Relaxed structures: W3Ti on amorphous HfO2

The learned potential PET-MAD made the oxide and the electrode by melting and quenching. DFT then relaxed the atoms toward forces of 0.1 eV/Å.

A periodic stack of oxide and electrode (Hf42O84Ti19W56), relaxed in r2SCAN:
201
Lattice="10.5 0 0 0 10.5 0 0 0 26.7329" pbc="T T T"
Hf 5.26 0.151 0.119
O 8.776 2.591 0.056
Hf 3.864 5.463 0.068
O 10.318 9.767 0.164
O 7.183 9.577 0.614
Hf 6.824 6.596 0.828
O 1.139 2.06 0.977
O 0.048 7.463 1.301
O 4.582 9.343 1.395
O 5.535 5.338 1.491
O 3.266 4.206 1.565
O 0.34 4.462 1.686
O 3.286 6.809 1.708
O 5.932 1.084 1.937
O 1.78 9.781 1.858
O 8.906 0.423 2.083
O 8.303 6.061 2.218
Hf 10.305 9.267 2.402
Hf 1.807 3.212 2.519
O 6.318 7.65 2.577
Hf 6.84 9.626 2.638
Hf 10.211 6.053 2.744
Hf 3.35 8.658 2.766
Hf 4.216 5.426 3.095
O 2.9 1.587 3.266
O 8.566 8.495 3.256
Hf 4.861 1.535 3.535
O 0.399 2.42 3.792
O 4.914 3.513 3.78
O 0.679 7.678 3.756
O 5.026 9.921 3.864
Hf 8.951 1.447 3.951
O 2.394 4.669 3.993
Hf 7.575 6.839 4.138
O 3.924 7.208 4.154
O 10.387 10.362 4.195
O 7.403 0.225 4.336
O 7.824 3.103 4.495
O 5.918 5.674 4.459
O 2.433 9.612 4.488
O 9.263 5.68 4.567
Hf 1.569 0.947 4.804
O 5.446 1.635 5.543
Hf 6.066 3.719 5.536
O 6.578 8.031 5.529
Hf 1.211 8.383 5.607
Hf 5.923 10.075 5.844
O 9.583 1.786 5.91
O 2.721 2.253 5.976
Hf 9.123 3.897 5.981
Hf 2.48 4.272 6.017
Hf 4.768 6.977 5.965
O 2.426 6.793 6.189
O 0.54 4.302 6.371
O 4.447 4.878 6.417
O 4.333 8.886 6.446
O 7.4 4.973 6.476
O 9.916 8.54 6.604
O 1.135 10.461 6.564
Hf 9.571 0.05 7.053
O 7.471 0.151 7.071
W 3.762 1.633 7.765
Ti 2.134 6.702 8.094
Ti 6.477 1.781 8.264
W 4.024 9.588 8.295
W 7.487 4.192 8.372
W 0.669 4.349 8.428
Ti 10.193 7.87 8.459
W 1.59 0.309 8.619
Ti 4.021 4.772 8.56
Ti 7.415 9.716 8.834
Ti 9.702 2.178 9.397
W 2.356 2.857 9.671
W 9.298 5.435 9.688
W 4.109 7.115 9.943
Ti 7.699 7.481 10.041
W 9.824 9.941 10.054
W 3.996 0.82 10.343
W 5.229 3.153 10.305
W 6.245 5.464 10.352
W 2.169 8.927 10.467
W 1.813 5.711 10.586
W 5.479 9.138 10.586
W 6.936 0.717 10.842
Ti 7.869 3.398 11.075
Ti 1.294 0.977 11.337
W 10.444 7.325 11.251
W 0.124 3.519 11.408
W 3.873 4.98 11.9
Ti 8.405 8.816 12.19
W 9.042 1.145 12.316
W 8.406 6.017 12.359
W 3.014 2.467 12.523
W 5.553 7.443 12.52
W 0.686 9.455 12.74
Ti 3.826 10.065 12.668
Ti 2.648 7.449 12.848
W 6.082 2.128 12.939
W 6.255 4.673 12.938
W 1.087 4.999 13.164
W 6.501 10.088 13.497
W 8.797 3.736 13.822
W 0.301 2.172 14.061
W 10.196 7.133 14.101
W 2.255 0.542 14.432
W 7.307 7.704 14.491
W 4.823 6.051 14.63
Ti 9.298 9.876 14.639
W 3.369 3.605 14.688
W 7.794 1.443 15.035
W 4.736 1.253 15.104
W 4.339 8.641 15.054
W 2.292 6.057 15.167
W 6.432 3.687 15.45
W 1.396 8.701 15.485
W 8.647 5.618 15.774
Ti 0.536 4.236 15.867
W 6.554 9.805 16.288
W 0.35 0.678 16.447
W 6.232 6.859 16.691
W 8.924 8.394 16.679
W 8.989 2.843 16.829
W 3.409 10.321 16.89
W 4.325 4.424 16.987
Ti 2.434 2.392 17.072
W 0.383 6.754 17.118
W 3.326 7.355 17.259
Ti 6.117 1.711 17.531
W 8.681 0.29 17.735
W 7.147 4.408 17.829
W 1.26 9.145 17.928
W 5.216 8.781 18.215
W 9.915 4.783 18.437
Ti 8.195 6.788 18.55
Ti 2.286 5.175 18.599
Ti 5.137 6.009 18.927
O 5.622 1.568 19.454
Hf 4.324 3.107 19.693
O 8.543 0 19.788
O 5.765 8.938 20.203
O 0.34 4.883 20.299
O 7.893 7.161 20.429
Hf 6.645 0.235 20.504
O 3.003 4.654 20.506
O 2.984 1.926 20.807
Hf 1.329 3.172 20.773
O 5.316 6.367 20.784
Hf 10.266 10.307 20.803
O 10.497 1.775 21.223
Hf 9.408 6.081 21.247
O 1.74 9.771 21.193
O 5.327 3.812 21.428
O 10.079 8.293 21.607
O 8.48 4.426 21.715
Hf 6.468 7.697 21.787
O 7.352 1.514 21.877
Hf 3.257 0.348 22.147
Hf 4.103 5.451 22.101
O 5.197 0.266 22.154
Hf 7.004 3.383 22.432
O 2.344 6.353 22.523
Hf 1.477 8.132 22.456
O 7.343 9.449 22.465
O 1.124 3.459 22.768
O 9.923 0.058 22.856
O 8.048 6.989 23.025
O 10.43 6.065 23.134
O 5.029 7.073 23.232
O 3.145 9.008 23.191
Hf 10.178 2.023 23.486
Hf 9.061 8.786 23.619
O 2.779 1.371 23.702
O 3.524 4.344 23.668
Hf 6.683 0.56 23.769
O 8.178 2.198 24.024
O 5.626 2.382 23.979
O 7.159 4.607 24.051
Hf 1.501 5.04 24.075
O 0.586 8.519 24.157
O 9.982 3.877 24.584
Hf 8.865 5.735 24.562
Hf 3.748 2.702 24.848
Hf 4.08 8.107 24.803
O 8.237 10.14 24.849
O 5.297 9.763 24.969
O 0.363 1.458 25.335
O 2.672 6.541 25.369
O 9.112 7.603 25.373
Hf 7.019 3.368 25.647
O 2.129 3.788 25.706
O 0.281 5.71 25.814
O 6.708 1.32 26.009
O 2.418 9.046 25.974
O 5.048 3.891 26.059
Hf 0.652 7.713 26.09
O 5.232 6.985 26.2
O 3.572 1.212 26.407
O 7.808 5.216 26.362
Hf 0.137 3.463 26.522
Hf 1.669 0.307 26.689
Hf 8.588 0.498 26.694

A periodic stack of oxide and electrode (Hf42O84Ti19W56), relaxed in r2SCAN:
201
Lattice="10.5 0 0 0 10.5 0 0 0 25.6715" pbc="T T T"
Hf 7.727 0.453 0.137
O 0.654 1.184 0.063
Hf 5.271 3.276 0.137
O 6.993 2.305 0.214
O 6.47 9.386 0.219
O 4.375 1.327 0.296
O 9.3 9.274 0.57
O 1.019 5.954 0.77
Hf 2.502 7.541 0.821
O 3.755 9.188 0.909
O 9.628 3.643 1.729
O 6.233 4.46 1.684
O 4.163 6.75 1.743
O 6.938 7.127 1.655
O 4.022 3.297 1.788
Hf 5.445 8.551 1.829
O 8.526 1.196 1.903
Hf 0.168 1.74 1.946
O 2.305 0.756 1.983
O 1.486 8.499 2.264
Hf 4.343 1.351 2.411
Hf 9.891 8.697 2.436
O 5.819 10.452 2.435
Hf 0.298 5.145 2.547
O 9.46 6.738 2.503
Hf 7.734 3.314 2.636
Hf 4.38 4.998 2.83
O 0.045 0.13 3.152
O 2.392 5.263 3.166
O 8.104 9.04 3.237
O 6.143 2.19 3.31
O 1.036 3.067 3.252
Hf 7.422 6.899 3.676
Hf 7.426 0.455 3.827
O 8.232 4.904 3.855
O 5.737 8.256 3.882
Hf 1.87 9.928 3.851
O 3.602 0.58 4.163
O 8.599 2.132 4.247
O 5.671 5.697 4.191
O 0.405 8.344 4.483
O 0.459 5.571 4.574
O 4.021 3.635 4.655
O 3.072 8.447 4.743
Hf 1.875 3.922 4.914
O 6.044 0.268 5.442
O 8.357 7.331 5.423
Hf 1.768 7.113 5.543
O 8.643 10.394 5.471
Hf 4.881 8.988 5.633
O 0.91 10.457 5.742
Hf 10.019 1.513 5.761
Hf 4.326 1.755 5.826
Hf 9.193 5.338 5.798
O 10.4 3.563 5.883
O 2.211 2.22 5.984
Hf 5.057 5.011 6.082
O 2.817 5.426 6.087
Hf 9.838 8.846 6.284
O 7.118 5.257 6.413
O 5.095 7.131 6.506
O 5.754 3.145 6.675
O 0.085 6.851 6.735
O 3.676 10.388 6.673
Ti 7.396 10.397 7.106
Ti 7.187 7.187 7.315
Ti 1.786 10.217 7.671
Ti 7.349 3.952 7.941
W 10.144 3.662 8.01
W 2.164 2.458 8.056
Ti 2.424 5.046 8.143
Ti 4.298 7.359 8.348
W 4.657 2.857 8.448
W 4.549 0.293 8.52
W 9.575 6.237 8.507
W 1.325 7.785 8.462
W 9.578 1.239 8.573
W 9.064 9.097 8.961
W 6.151 9.014 9.315
W 7.162 0.973 9.432
W 5.263 5.247 9.784
W 7.537 6.727 9.872
Ti 3.114 9.238 10.182
W 8.352 3.947 10.313
W 0.621 2.786 10.407
W 3.111 3.936 10.478
W 0.405 5.381 10.509
W 0.652 0.071 10.635
W 2.724 6.561 10.646
Ti 3.209 1.307 10.655
W 5.93 2.757 10.694
Ti 0.165 8.002 11.077
W 5.248 7.601 11.272
W 8.133 9.176 11.473
W 8.886 1.214 11.581
Ti 5.517 10.422 11.84
W 8.727 6.461 12.125
W 6.608 5.047 12.408
W 9.694 3.948 12.552
W 2.56 8.327 12.716
W 4.272 2.792 12.761
W 1.977 4.459 12.824
W 1.102 2.011 12.877
W 4.223 5.95 13.005
W 7.107 2.492 13.117
W 0.058 10.053 13.275
W 2.928 0.268 13.398
W 0.551 6.444 13.435
W 6.777 7.673 13.522
Ti 7.576 10.301 13.922
W 9.368 1.946 14.353
W 9.245 8.081 14.375
W 4.516 8.697 14.497
W 5.167 0.905 14.646
W 5.593 3.742 14.883
Ti 8.408 4.885 14.858
W 3.046 2.819 15.02
W 2.715 6.181 15.079
W 0.624 4.086 15.217
W 1.622 8.809 15.173
W 5.56 6.374 15.438
W 1.03 1.073 15.521
W 7.258 1.728 15.961
W 9.311 10.04 16.117
W 3.34 0.189 16.402
W 0.294 6.949 16.365
W 8.013 7.025 16.486
Ti 6.501 9.414 16.603
W 4.054 4.691 16.874
W 9.596 2.311 17.04
W 7.089 4.264 17.06
Ti 3.511 7.782 17.25
W 4.873 2.123 17.256
Ti 1.896 2.858 17.517
Ti 9.871 4.814 17.654
Ti 1.011 9.801 17.719
W 1.924 5.581 17.873
Ti 5.951 6.45 18.212
Ti 8.427 8.251 18.597
O 6.822 9.614 18.614
Hf 7.307 1.233 18.842
O 9.32 1.474 18.879
O 4.569 7.666 19.222
O 5.209 1.831 19.279
O 1.723 2.426 19.403
Hf 3.152 0.945 19.647
O 1.317 10.314 19.63
Hf 7.722 4.922 19.659
O 9.893 4.664 19.825
O 1.987 5.649 19.904
O 5.568 5.014 19.978
O 7.153 7.219 19.975
Hf 10.405 2.621 20.133
O 7.49 2.99 20.278
Hf 5.679 9.177 20.306
Hf 3.876 6.124 20.4
O 9.584 7.722 20.432
O 3.999 9.976 20.675
O 6.823 0.405 20.838
Hf 5.383 3.142 20.916
Hf 0.05 9.534 21.044
Hf 0.395 6.159 21.121
O 1.437 7.968 21.344
O 9.685 0.974 21.392
O 3.646 2.199 21.351
O 0.96 2.66 21.92
O 4.09 4.6 21.923
Hf 7.932 7.443 21.946
O 9.015 5.629 22.062
O 3.863 7.168 22.192
O 6.202 8.591 22.183
Hf 7.84 1.136 22.413
O 8.882 9.237 22.353
O 6.54 5.911 22.548
O 6.45 2.863 22.623
O 1.45 5.228 22.593
Hf 2.635 3.303 22.825
O 0.825 9.963 22.954
O 8.992 2.784 23.119
Hf 2.269 8.226 23.203
Hf 7.812 4.381 23.251
Hf 0.265 1.703 23.639
Hf 4.642 5.794 23.604
O 0.27 7.302 23.578
O 6.639 0.372 23.862
O 2.404 1.555 23.89
O 3.67 9.592 23.895
Hf 5.591 9.191 24.015
O 9.095 0.512 24.247
O 8.111 7.785 24.198
Hf 9.866 9.001 24.286
O 0.866 3.536 24.403
O 3.9 4.046 24.432
Hf 0.515 5.442 24.507
O 2.823 6.698 24.554
O 6.342 4.803 24.742
O 8.944 5.29 24.809
O 5.531 7.251 24.791
O 1.479 8.94 25.189
Hf 2.615 0.311 25.514
Hf 7.314 6.482 25.491

A periodic stack of oxide and electrode (Hf42O84Ti19W56), relaxed in r2SCAN:
201
Lattice="10.5 0 0 0 10.5 0 0 0 25.8367" pbc="T T T"
O 1.429 0.414 0.077
Hf 6.484 9.207 0.495
O 7.958 2.599 0.749
O 9.797 5.14 0.895
Hf 1.158 4.104 0.962
O 7.799 7.635 1.061
O 4.88 10.419 1.189
O 7.221 5.068 1.303
O 2.04 6.004 1.311
O 4.89 2.654 1.466
O 4.609 6.004 1.467
Hf 6.614 1.404 1.706
O 10.466 2.711 1.82
O 2.832 9.091 1.798
O 10.437 9.305 1.755
Hf 0.558 0.787 1.903
Hf 1.32 7.818 1.987
O 7.669 10.165 1.96
Hf 8.607 3.859 2.217
O 2.589 3.797 2.356
O 5.705 8.367 2.374
O 2.391 0.998 2.469
Hf 6.377 6.425 2.595
Hf 8.809 8.746 2.926
Hf 3.403 5.573 3.123
Hf 4.385 9.656 3.14
O 7.931 2.144 3.331
Hf 3.655 2.271 3.306
O 5.361 1.008 3.413
O 7.992 7.069 3.623
O 2.59 7.448 3.58
O 0.045 7.525 3.588
O 0.016 0.587 3.856
O 9.668 4.487 3.888
O 7.098 4.705 3.9
O 4.999 6.437 4.074
O 4.447 3.943 4.235
O 1.969 5.17 4.618
O 8.374 9.678 4.591
O 3.449 0.469 4.763
O 2.144 2.655 4.819
Hf 8.642 1.045 4.901
O 5.106 9.126 5.082
Hf 0.507 3.871 5.211
Hf 8.46 5.836 5.179
Hf 1.531 0.656 5.346
Hf 1.299 7.196 5.288
Hf 6.261 3.543 5.44
O 1.304 9.178 5.674
O 6.866 1.533 5.836
O 10.228 2.04 5.876
O 10.354 5.83 6.026
Hf 5.104 7.325 6.043
O 7.132 7.042 6.104
Hf 5.037 0.424 6.199
Hf 3.341 4.297 6.173
O 3.107 6.622 6.195
O 4.628 2.602 6.437
O 7.898 4.252 6.393
O 5.255 5.086 6.488
O 1.407 3.836 7.051
Ti 0.513 2.113 7.781
W 1.227 9.228 7.787
W 7.513 7.19 8.086
W 10.474 6.606 8.181
W 2.584 7.032 8.218
W 2.835 0.749 8.266
Ti 7.928 4.663 8.388
Ti 4.595 2.679 8.534
W 5.033 5.325 8.608
W 8.091 1.32 8.681
W 9.294 9.124 8.737
W 2.341 4.236 8.863
W 5.03 8.001 8.853
Ti 5.418 0.337 9.579
W 9.74 3.127 9.72
W 0.274 0.325 9.858
W 3.015 9.507 10.123
W 7.241 8.901 10.237
W 6.58 3.173 10.32
W 2.247 2.1 10.395
W 9.031 6.679 10.375
W 6.284 6.124 10.649
Ti 0.95 7.902 10.617
W 3.399 6.62 10.682
Ti 0.938 4.873 11.026
W 8.086 1.067 11.105
Ti 4.023 4.104 11.298
W 5.155 8.871 11.633
W 8.557 4.422 11.722
Ti 9.359 9.166 11.848
W 5.205 1.762 12.101
W 10.366 2.131 12.069
W 1.568 0.083 12.151
Ti 7.37 7.225 12.674
W 4.757 6.47 12.931
W 10.005 6.571 12.864
W 3.025 8.486 12.886
W 6.881 10.295 13.016
W 6.363 4.403 13.129
W 2.331 2.849 13.17
W 2.05 5.834 13.156
Ti 7.851 2.444 13.627
W 3.714 0.334 13.937
W 9.473 0.407 13.902
W 0.045 4.012 13.945
W 0.751 8.715 14.01
W 4.196 4.209 14.439
W 8.528 8.303 14.727
Ti 5.425 8.901 14.729
W 8.444 5.3 14.751
W 1.232 1.156 14.903
W 5.53 1.924 14.949
W 3.285 6.79 15.243
W 6.047 6.283 15.272
W 0.38 6.584 15.532
W 7.491 0.495 15.94
W 9.684 2.389 15.881
W 1.913 4.327 15.858
Ti 2.427 9.283 15.992
Ti 3.217 2.045 16.223
W 7.111 3.591 16.16
W 9.958 9.676 16.383
W 7.108 8.48 16.953
Ti 4.74 10.452 17.015
W 4.268 4.811 17.104
W 4.654 7.713 17.398
Ti 9.69 4.457 17.467
Ti 6.9 5.823 17.746
Ti 2.127 6.891 17.729
W 0.863 0.555 17.905
W 1.311 2.976 17.982
Ti 9.556 7.394 18.033
W 8.827 1.615 18.102
Ti 5.988 2.469 18.147
W 6.659 10.417 18.534
O 4.521 3.875 19.007
O 9.355 5.453 19.143
O 3.49 7.569 19.146
O 0.864 7.115 19.19
O 6.707 5.703 19.691
O 0.686 0.019 19.864
O 1.944 3.253 19.945
Hf 4.512 5.855 19.858
O 9.074 8.232 19.949
Hf 0.918 5.192 20.054
Hf 7.138 7.77 20.091
O 6.483 2.901 20.17
O 8.975 1.927 20.33
Hf 8.249 4.004 20.28
Hf 4.147 9.2 20.361
O 6.299 9.8 20.442
Hf 0.448 8.617 20.522
O 3.441 0.703 20.633
Hf 0.522 1.931 20.661
Hf 4.356 2.682 20.691
O 2.727 5.521 20.993
O 5.164 7.447 21.081
Hf 7.17 1.144 21.271
O 10.315 3.979 21.363
O 2.362 8.543 21.386
O 0.307 6.724 21.699
O 5.019 4.627 21.818
O 8.101 5.352 21.86
O 5.348 1.548 22.047
O 7.369 8.003 22.126
O 1.251 1.176 22.384
O 7.697 2.829 22.484
O 3.198 2.873 22.492
O 4.604 9.536 22.504
O 0.06 9.136 22.584
Hf 3.379 0.693 22.707
O 8.114 0.334 22.874
Hf 3.1 4.82 22.881
Hf 9.845 5.344 22.956
Hf 6.624 4.496 23.126
Hf 1.692 7.786 23.191
Hf 5.568 7.914 23.174
O 3.61 6.934 23.419
Hf 8.67 8.89 23.436
O 1.361 5.549 23.68
O 2.322 9.737 23.817
Hf 0.411 0.415 24.163
O 9.38 6.984 24.154
O 8.528 4.455 24.319
O 6.463 6.168 24.274
Hf 7.935 1.976 24.488
O 9.912 2.058 24.497
O 6.077 3.125 24.522
O 6.938 8.732 24.456
O 3.916 1.049 24.699
O 4.059 4.815 24.705
O 9.496 9.842 24.966
Hf 4.268 2.875 25.447
O 2 7.892 25.444
O 4.668 8.306 25.391
O 2.233 3.218 25.495
O 6.804 0.632 25.577
Hf 8.201 6.031 25.616
Hf 3.606 6.578 25.633
Hf 3.196 9.862 25.75

A periodic stack of oxide and electrode (Hf42O84Ti19W56), relaxed in r2SCAN:
201
Lattice="10.5 0 0 0 10.5 0 0 0 25.9109" pbc="T T T"
O 10.12 0.203 0.058
O 5.179 0.523 0.138
Hf 6.148 4.404 0.075
Hf 3.499 7.187 0.206
Hf 3.69 2.122 0.36
Hf 7.748 7.208 0.523
O 1.803 1.362 0.656
O 9.473 5.909 0.871
O 7.685 10.315 0.918
O 9.643 2.855 1.078
O 1.708 6.416 1.212
O 3.544 9.072 1.266
O 5.728 2.97 1.531
O 6.003 7.886 1.496
Hf 7.71 1.863 1.596
O 7.045 5.443 1.605
O 1.126 9.465 1.718
Hf 5.52 9.866 1.725
O 4.187 5.997 1.763
O 3.263 3.573 1.863
Hf 9.627 9.576 1.879
O 3.818 1.086 2.349
Hf 9.419 4.557 2.332
O 8.448 7.972 2.35
Hf 2.433 5.349 2.804
O 9.156 0.747 2.856
O 6.356 0.956 2.94
O 8.091 3.189 3.024
Hf 5.747 6.073 3.03
Hf 2.551 10.137 2.961
O 0.712 4.122 3.101
Hf 4.616 2.805 3.277
O 4.784 9.586 3.666
O 8.581 5.556 3.926
O 10.128 8.979 3.897
O 1.338 0.959 4.025
O 5.919 4.289 4.027
O 3.945 6.286 4.222
Hf 8.316 7.707 4.34
O 3.02 3.917 4.405
O 1.448 6.378 4.381
O 6.298 7.391 4.445
O 2.551 8.923 4.615
Hf 1.283 2.81 4.746
Hf 9.456 0.477 4.885
O 7.825 9.642 4.86
Hf 6.1 0.306 4.967
Hf 7.735 3.679 4.995
O 4.828 1.945 5.134
Hf 4.418 8.13 5.106
O 9.789 2.701 5.171
O 7.655 1.592 5.344
Hf 0.802 8.165 5.396
Hf 2.741 5.581 5.935
O 9.446 7.338 5.903
O 1.021 4.311 6.285
O 5.244 9.479 6.289
O 0.069 9.869 6.255
O 7.935 5.079 6.431
O 3.83 7.102 6.759
Hf 9.935 5.567 6.856
O 1.231 6.818 6.872
Ti 4.769 2.522 7.064
W 10.159 2.63 7.41
W 7.594 1.471 7.49
W 2.361 1.254 7.628
Ti 10.258 0.047 8.012
Ti 7.468 4.103 8.041
Ti 5.118 10.437 7.963
W 2.131 3.703 8.091
W 3.688 7.161 8.816
W 1.065 6.876 8.97
W 6.267 6.932 9.111
W 8.874 7.38 9.183
W 7.662 9.973 9.226
W 4.731 4.405 9.255
W 2.4 9.755 9.28
W 10.026 4.533 9.481
W 6.174 2.037 9.829
W 3.595 1.946 9.88
W 8.873 2.04 9.9
W 0.986 2.015 10.04
W 4.946 9.479 10.292
W 2.127 4.781 10.445
W 7.372 4.88 10.542
Ti 10.23 9.448 10.656
W 2.459 7.752 11.103
Ti 4.975 6.541 11.274
W 7.596 7.902 11.251
Ti 10.193 6.633 11.425
W 2.363 0.082 11.716
W 7.463 0.073 11.79
W 4.766 3.853 11.9
W 10.078 3.915 12.099
W 4.915 1.241 12.2
W 10.144 1.305 12.211
Ti 7.389 2.679 12.4
W 2.363 2.69 12.724
Ti 4.445 9.097 12.818
W 1.744 5.542 12.869
W 6.879 5.248 13.083
W 1.206 8.453 13.25
W 6.673 7.837 13.641
W 9.003 9.319 13.643
Ti 4.038 6.717 13.925
Ti 9.335 6.328 14.012
Ti 3.393 0.621 14.346
W 8.71 1.535 14.438
Ti 6.41 0.13 14.507
W 0.717 0.753 14.49
Ti 5.453 2.91 14.562
W 0.434 3.836 14.8
Ti 3.305 4.423 14.788
W 8.328 4.034 15.158
W 1.408 6.352 15.262
W 2.692 8.716 15.39
W 10.423 8.563 15.707
W 5.209 8.508 15.803
W 6.231 5.529 15.889
W 7.783 8.004 15.948
W 2.421 2.429 16.057
W 7.043 2.244 16.645
W 8.828 10.494 16.565
W 4.692 0.98 16.681
W 3.802 6.356 16.73
W 1.607 0.16 16.838
W 9.461 5.836 16.832
Ti 10.062 2.305 17.316
Ti 1.572 4.684 17.478
Ti 4.524 3.794 17.638
W 1.45 7.618 17.614
W 6.471 9.869 17.73
W 7.485 4.406 18.016
W 9.049 8.123 18.107
W 3.756 8.918 18.104
Ti 6.164 7.051 18.312
W 3.178 0.784 18.676
O 9.968 1.893 19.218
O 0.357 8.322 19.234
Hf 0.29 10.366 19.241
O 1.562 4.631 19.519
O 6.682 5.701 19.535
Hf 7.959 1.459 19.574
Hf 3.349 6.119 19.561
O 4.187 4.042 19.759
Hf 0.147 6.31 19.832
O 4.478 7.8 19.779
O 6.733 8.986 19.802
O 7.199 3.34 19.866
O 5.961 0.927 20.164
O 8.888 7.371 20.186
O 3.087 1.625 20.541
O 8.993 10.274 20.515
Hf 5.009 9.622 20.733
Hf 5.061 2.596 20.947
O 1.863 6.905 20.873
Hf 2.03 3.352 20.988
O 9.627 4.957 20.983
O 1.006 0.195 21.15
Hf 7.606 4.903 21.252
Hf 7.937 8.573 21.401
O 8.209 1.824 21.755
O 0.514 2.711 22.12
Hf 9.905 0.815 22.241
O 7.237 6.674 22.182
O 4.704 0.615 22.324
O 6.167 3.652 22.282
O 3.073 9.049 22.254
O 3.578 3.026 22.358
O 1.936 4.859 22.385
O 6.012 8.857 22.434
Hf 2.599 0.452 22.457
O 4.179 6.244 22.651
Hf 2.343 7.153 22.815
Hf 10.397 4.662 22.924
O 9.032 9.509 22.95
O 8.45 4.267 23.105
O 0.24 6.638 23.349
Hf 7.475 2.549 23.558
Hf 5.889 6.998 23.704
O 0.961 0.412 23.753
Hf 3.497 4.396 23.9
O 6.945 0.618 24.058
O 9.327 1.708 24.112
Hf 5.189 10.115 24.123
O 3.282 0.356 24.503
O 4.455 8.245 24.613
O 2.397 5.973 24.681
Hf 8.494 9.987 24.838
O 4.874 3.17 24.879
O 0.1 4.418 24.902
O 7.197 5.917 24.935
O 7.001 8.525 24.864
O 2.32 3.131 24.969
O 1.753 8.182 25.013
O 4.777 5.713 25.107
Hf 0.313 2.407 25.48
Hf 0.425 6.512 25.463
O 7.478 2.971 25.589
Hf 1.608 10.081 25.576
O 9.473 8.247 25.793
